Relaxed surfaces of K3BI6 (C2/m)

Miller indices refer to the conventional cell with roughly a = 9.9 Å, b = 9.8 Å, c = 19.4 Å, beta = 100.2°. A slab's termination, or an adsorbate's site, needn't be the most stable one. Unless it was free, the lattice is the bulk crystal's, which may come from another functional.

A (001) slab (2 B, 12 I and 6 K atoms), relaxed in r2SCAN with the first 12 atoms held:
20
Lattice="7.0183 0 0 -0.0252 7.0183 0 0 0 33.4189" pbc="T T F"
I 5.544 1.469 13.01
K 2.038 1.492 13.213
I 1.994 5.007 13.19
K 5.508 4.975 13.213
I 2.021 1.483 16.709
K 5.53 1.483 16.709
K 2.008 4.992 16.709
I 5.517 4.992 16.709
K 2.003 1.474 20.205
I 2.023 4.978 20.229
K 5.526 5.01 20.205
I 5.515 1.497 20.409
I 5.435 1.577 7.899
B 4.148 2.86 8.993
I 2.184 2.215 9.475
I 4.786 4.826 9.475
I 1.857 0.751 23.944
I 6.248 5.159 23.944
B 6.912 0.106 24.426
I 5.624 1.389 25.52
